Relaxed surfaces of ZrTh3Li8Te12 (P2)

Miller indices refer to the conventional cell with roughly a = 7.6 Å, b = 13.2 Å, c = 7.3 Å, beta = 90.3°. A slab's termination, or an adsorbate's site, needn't be the most stable one. Unless it was free, the lattice is the bulk crystal's, which may come from another functional.

A (001) slab (16 Li, 24 Te, 6 Th and 2 Zr atoms), relaxed in r2SCAN:
48
Lattice="7.6937 0 0 0 13.2354 0 0 0 29.0076" pbc="T T F"
Li 1.741 0.007 8.101
Li 1.678 8.724 8.135
Li 1.66 4.447 8.177
Te 3.147 6.578 8.932
Te 3.023 10.977 8.937
Te 6.847 8.853 9.011
Te 6.934 0.156 9.089
Te 2.895 2.217 9.069
Te 6.884 4.258 9.121
Li 4.372 0.002 10.828
Zr 0.412 2.214 10.795
Th 4.329 4.344 10.828
Li 0.341 6.592 10.847
Th 4.35 8.807 10.797
Th 0.442 11.091 10.795
Te 1.72 0.15 12.484
Te 5.728 2.18 12.547
Te 1.692 4.3 12.477
Te 1.75 8.808 12.53
Te 5.555 6.589 12.623
Te 5.577 11.028 12.616
Li 6.921 0.007 13.796
Li 6.894 4.378 13.799
Li 6.873 8.809 13.766
Li 2.253 0.007 15.212
Li 2.28 4.378 15.209
Li 2.301 8.809 15.241
Te 3.618 6.589 16.385
Te 3.596 11.028 16.392
Te 7.454 0.15 16.523
Te 3.446 2.18 16.461
Te 7.482 4.3 16.531
Te 7.424 8.808 16.477
Li 4.802 0.002 18.179
Zr 1.068 2.214 18.213
Th 4.845 4.344 18.18
Li 1.139 6.592 18.161
Th 4.824 8.807 18.211
Th 1.038 11.091 18.213
Te 2.24 0.156 19.919
Te 6.279 2.217 19.939
Te 2.29 4.258 19.887
Te 2.327 8.853 19.997
Te 6.027 6.578 20.076
Te 6.151 10.977 20.071
Li 7.514 4.447 20.83
Li 7.433 0.007 20.907
Li 7.496 8.724 20.873

A (001) slab with CO added as an adsorbate (1 C, 16 Li, 1 O, 24 Te, 6 Th and 2 Zr atoms), relaxed in r2SCAN with the first 24 atoms held:
50
Lattice="7.6937 0 0 0 13.2354 0 0 0 29.0076" pbc="T T F"
Li 1.741 0.007 6.851
Li 1.66 4.447 6.927
Li 1.678 8.724 6.885
Te 3.147 6.578 7.682
Te 3.023 10.977 7.687
Te 6.934 0.156 7.839
Te 2.895 2.217 7.819
Te 6.847 8.853 7.761
Te 6.884 4.258 7.871
Zr 0.412 2.214 9.545
Th 4.35 8.807 9.547
Th 0.442 11.091 9.545
Li 4.372 0.002 9.578
Th 4.329 4.344 9.578
Li 0.341 6.592 9.597
Te 1.72 0.15 11.234
Te 1.692 4.3 11.227
Te 5.728 2.18 11.297
Te 1.75 8.808 11.28
Te 5.555 6.589 11.373
Te 5.577 11.028 11.366
Li 6.921 0.007 12.546
Li 6.894 4.378 12.549
Li 6.873 8.809 12.516
Li 2.27 4.363 13.96
Li 2.284 8.786 13.994
Li 2.252 13.228 13.963
Te 3.611 6.57 15.14
Te 3.582 11.006 15.141
Te 3.439 2.168 15.213
Te 7.413 8.788 15.226
Te 7.45 0.138 15.274
Te 7.479 4.285 15.283
Th 4.842 4.325 16.931
Li 1.14 6.575 16.925
Li 4.815 13.22 16.902
Zr 1.055 2.197 16.976
Th 4.812 8.793 16.966
Th 1.02 11.072 16.961
Te 2.253 0.134 18.649
Te 2.288 4.236 18.649
Te 6.284 2.201 18.692
Te 2.312 8.837 18.75
Te 6.01 6.564 18.83
Te 6.142 10.961 18.821
Li 7.507 4.446 19.564
Li 7.481 8.706 19.62
Li 7.435 13.211 19.728
C 0.5 0.621 21.648
O 1.036 1.088 22.521
